Relaxed structures from a DFT study of these cases:
- Ti in place of one Si atom in the top plane of the Si-terminated NiSi2(111) surface
- Ti in place of one Si atom 1.4 Å below the Si-terminated NiSi2(111) surface
- Ti in place of one Si atom 3.0 Å below the Si-terminated NiSi2(111) surface
- Ti in place of one Si atom 4.6 Å below the Si-terminated NiSi2(111) surface

They can include metastable forms, forms that only their symmetry keeps from distorting, and reference structures, such as a clean host or a free molecule. Many lattices were held, and may come from another functional. Learned potentials proposed many of the starting structures, and made any amorphous part.

A slab (16 Ni, 31 Si and 1 Ti atoms), relaxed in rev-vdW-DF2 with the first 16 atoms held:
48
Lattice="7.6835 0 0 -3.8417 6.6541 0 0 0 24.5" pbc="T T F"
Si 0 2.218 5.5
Si 3.842 2.218 5.5
Si -1.921 5.545 5.5
Si 1.921 5.545 5.5
Ni 1.921 1.109 6.284
Ni 5.763 1.109 6.284
Ni 0 4.436 6.284
Ni 3.842 4.436 6.284
Si 0 0 7.068
Si 3.842 0 7.068
Si -1.921 3.327 7.068
Si 1.921 3.327 7.068
Si 1.921 1.109 8.637
Si 5.763 1.109 8.637
Si 0 4.436 8.637
Si 3.842 4.436 8.637
Ni 0 0 9.412
Ni -1.915 3.33 9.423
Ni 1.915 3.33 9.423
Ni 0 6.647 9.423
Si 3.842 2.218 10.201
Si 0 2.229 10.255
Si -1.911 5.539 10.255
Si 1.911 5.539 10.255
Si 0 0 11.703
Si -1.894 3.342 11.795
Si 1.894 3.342 11.795
Si 0.001 6.623 11.795
Ni 3.842 2.218 12.511
Ni 0 2.251 12.604
Ni -1.891 5.527 12.604
Ni 1.892 5.528 12.604
Si 2.014 1.162 13.343
Si 5.669 1.163 13.344
Si 3.842 4.328 13.343
Si 0.001 4.436 13.529
Ti 0 -0.001 14.248
Si 3.842 2.217 14.94
Si 0 2.285 15.217
Si -1.862 5.51 15.216
Si 1.863 5.511 15.217
Ni 1.99 1.148 15.673
Ni 5.694 1.148 15.673
Ni 3.842 4.356 15.673
Ni 0 4.435 15.865
Si 3.842 0.077 16.539
Si 1.988 3.287 16.539
Si 5.696 3.288 16.539

A slab (16 Ni, 31 Si and 1 Ti atoms), relaxed in rev-vdW-DF2 with the first 16 atoms held:
48
Lattice="7.6835 0 0 -3.8417 6.6541 0 0 0 24.5" pbc="T T F"
Si 0 2.218 5.5
Si 3.842 2.218 5.5
Si -1.921 5.545 5.5
Si 1.921 5.545 5.5
Ni 1.921 1.109 6.284
Ni 5.763 1.109 6.284
Ni 0 4.436 6.284
Ni 3.842 4.436 6.284
Si 0 0 7.068
Si 3.842 0 7.068
Si -1.921 3.327 7.068
Si 1.921 3.327 7.068
Si 1.921 1.109 8.637
Si 5.763 1.109 8.637
Si 0 4.436 8.637
Si 3.842 4.436 8.637
Ni 0.008 0.004 9.409
Ni 3.836 0.004 9.41
Ni 1.922 3.32 9.41
Ni -1.92 3.327 9.453
Si 0.007 2.216 10.248
Si 3.838 2.216 10.248
Si 1.923 5.547 10.207
Si -1.919 5.552 10.248
Si 0.006 0.004 11.776
Si 3.833 0.005 11.776
Si -1.921 3.327 11.828
Si 1.92 3.318 11.776
Ni 1.92 5.545 12.51
Ni 0.002 2.216 12.602
Ni 3.838 2.216 12.602
Ni -1.922 5.549 12.602
Si 1.92 1.109 13.416
Si 5.762 1.081 13.381
Si 0.023 4.45 13.381
Si 3.816 4.451 13.381
Si -0.009 2.224 14.989
Si 3.852 2.225 14.989
Si -1.921 5.534 14.989
Ti 1.921 5.545 15.007
Ni 5.763 1.15 15.705
Ni -0.035 4.416 15.705
Ni 3.877 4.417 15.705
Ni 1.921 1.11 15.775
Si 0.017 0.01 16.358
Si 3.825 0.01 16.357
Si 1.921 3.308 16.358
Si -1.921 3.327 16.469

A slab (16 Ni, 31 Si and 1 Ti atoms), relaxed in rev-vdW-DF2 with the first 16 atoms held:
48
Lattice="7.6835 0 0 -3.8417 6.6541 0 0 0 24.5" pbc="T T F"
Si 0 2.218 5.5
Si 3.842 2.218 5.5
Si -1.921 5.545 5.5
Si 1.921 5.545 5.5
Ni 1.921 1.109 6.284
Ni 5.763 1.109 6.284
Ni 0 4.436 6.284
Ni 3.842 4.436 6.284
Si 0 0 7.068
Si 3.842 0 7.068
Si -1.921 3.327 7.068
Si 1.921 3.327 7.068
Si 1.921 1.109 8.637
Si 5.763 1.109 8.637
Si 0 4.436 8.637
Si 3.842 4.436 8.637
Ni 0 0 9.388
Ni 3.842 0.005 9.432
Ni 1.925 3.324 9.432
Ni 5.758 3.325 9.432
Si 0 2.205 10.222
Si 3.842 2.218 10.249
Si -1.932 5.551 10.222
Si 1.932 5.551 10.222
Si 0 0 11.752
Si -1.902 3.338 11.799
Si 1.903 3.338 11.799
Si 0 6.633 11.799
Ni 0 2.178 12.563
Ni 3.842 2.218 12.57
Ni -1.955 5.566 12.563
Ni 1.956 5.565 12.563
Si 1.92 1.108 13.345
Si 5.765 1.108 13.345
Si 3.842 4.438 13.345
Ti 0.001 4.436 13.448
Si 3.842 2.218 14.946
Si 0 2.203 14.953
Si -1.934 5.553 14.953
Si 1.935 5.553 14.953
Ni 1.92 1.109 15.67
Ni 5.764 1.109 15.67
Ni 3.842 4.438 15.67
Ni 0.001 4.437 15.792
Si 0.001 0 16.397
Si 3.842 0.017 16.395
Si 1.935 3.32 16.395
Si 5.75 3.32 16.395

A slab (16 Ni, 31 Si and 1 Ti atoms), relaxed in rev-vdW-DF2 with the first 16 atoms held:
48
Lattice="7.6835 0 0 -3.8417 6.6541 0 0 0 24.5" pbc="T T F"
Si 0 2.218 5.5
Si 3.842 2.218 5.5
Si -1.921 5.545 5.5
Si 1.921 5.545 5.5
Ni 1.921 1.109 6.284
Ni 5.763 1.109 6.284
Ni 0 4.436 6.284
Ni 3.842 4.436 6.284
Si 0 0 7.068
Si 3.842 0 7.068
Si -1.921 3.327 7.068
Si 1.921 3.327 7.068
Si 1.921 1.109 8.637
Si 5.763 1.109 8.637
Si 0 4.436 8.637
Si 3.842 4.436 8.637
Ni 0 0 9.4
Ni -1.914 3.331 9.428
Ni 1.914 3.331 9.428
Ni 0 6.646 9.428
Si 3.842 2.218 10.243
Si 0 2.214 10.257
Si -1.924 5.547 10.257
Si 1.924 5.547 10.257
Ti 0 0 11.824
Si -1.916 3.33 11.798
Si 1.916 3.33 11.798
Si 0 6.649 11.798
Ni 3.842 2.218 12.594
Ni 0 2.269 12.637
Ni -1.877 5.52 12.637
Ni 1.876 5.52 12.637
Si 1.921 1.11 13.363
Si 5.762 1.11 13.363
Si 3.842 4.436 13.363
Si 0 4.436 13.469
Si 3.843 2.219 14.946
Si 0.001 2.243 15.005
Si -1.899 5.534 15.005
Si 1.901 5.534 15.005
Ni 1.933 1.117 15.685
Ni 5.752 1.117 15.685
Ni 3.842 4.424 15.685
Ni 0.001 4.437 15.822
Si 0.001 0.001 16.405
Si 3.843 0.021 16.442
Si 1.939 3.318 16.442
Si 5.746 3.318 16.442
